Computed properties of RbInPo (Cmcm)

The starting structure is a guess, made by putting other elements into another crystal's structure, with its cell estimated from like compounds, by learned potentials and a fit to DFT's volumes.

Method
We optimised the atoms and lattice with plane-wave r2SCAN in VASP, keeping the symmetry. For comparison we relaxed it with PBEsol (VASP) and the machine-learned potential PET-MAD-S 1.6.

Computing times, on virtual CPUs of a shared Intel Xeon server
Method | k-points | One run
r2SCAN (VASP) | 8×7×8 | 3.5 min on 8 CPUs
PBEsol (VASP) | 8×7×8 | 2.6 min on 4 CPUs
MS0 (VASP) | 8×7×8 | 6 min on 4 CPUs
HSE03 (VASP) | 5×4×5 | 30 min on 16 CPUs
HSE06 (VASP) | 8×6×8 | 87 min on 16 CPUs
PET-MAD-S 1.6 | n/a | under 1 s on 1 CPU
One run is the wall time to compute the 6-atom cell from scratch, at fixed geometry with those k-points, plus any analysis of its bands, orbitals and charges, which differs between methods. HSE06 (VASP) takes its exact exchange from every second k-point along each axis.

Spin-orbit coupling splits the 6p bands of Po by 2 eV or more, so the gaps, masses and densities of states of a method without it are rough. The density of states is a broadened average over interpolated bands, and can be 20% or more from the value at the Fermi level itself.

Structure
The crystal is orthorhombic (Cmcm). Its primitive cell in JSON:
{"lattice_angstrom": [[4.6547, 0.0, 0.0], [0.0, 0.0, 5.5492], [2.3274, -9.7935, 0.0]], "species": ["Rb", "Rb", "In", "In", "Po", "Po"], "fractional": [[0.1724, 0.75, 0.6552], [0.8276, 0.25, 0.3448], [0.9723, 0.75, 0.0555], [0.0277, 0.25, 0.9445], [0.3704, 0.75, 0.2592], [0.6296, 0.25, 0.7408]]}

Properties
Property | r2SCAN | PBEsol | PET-MAD-S 1.6
Formation energy (eV/atom) | −0.716 | −0.515 | −0.717
Volume per atom (Å³) | 42.16 | 40.80 | 41.61
Bulk modulus (GPa) | n/a | n/a | 18
Density of states at E_F (states/eV per atom) | 0.08 | 0.10 | n/a

It has no band gap in r2SCAN, and the states at the Fermi level are mainly In s, In p and Po p. It has none in HSE06 either.

Stability
At 0 K, PET-MAD-S 1.6 finds no imaginary vibration in a supercell of 24 atoms.